Relaxed structures: F-43m AlAs(110) on Fd-3m Ge(110)

1 cell of AlAs(110) on 1 of Ge(110), with [1-10] along [1-10]; the film is strained by −0.2% and −0.2% in the plane and +0.2% along its normal. The learned potential PET-MAD placed the film on the substrate, for up to three pairs of terminations. DFT then relaxed up to 6 Å on each side of the interface, with the rest of the substrate held and the rest of the film rigid, and the same atoms of each slab alone.

The strained slab of F-43m AlAs(110) alone (9 Al and 9 As atoms), relaxed in r2SCAN+rVV10:
18
Lattice="4.0008 0 0 0 5.658 0 0 0 30.24" pbc="T T F"
As 3.988 1.791 6.886
Al 1.986 0.636 7.574
Al 3.993 3.018 9.01
As 1.992 4.439 9.126
Al 1.988 0.215 11.128
As 3.989 1.642 11.087
Al 3.986 3.027 13.11
As 1.987 4.445 13.11
Al 1.986 0.199 15.117
As 3.988 1.615 15.117
Al 3.986 3.027 17.124
As 1.987 4.445 17.124
Al 1.989 0.217 19.108
As 3.99 1.645 19.15
As 1.992 4.437 21.111
Al 3.994 3.016 21.23
Al 1.986 0.633 22.665
As 3.989 1.786 23.354
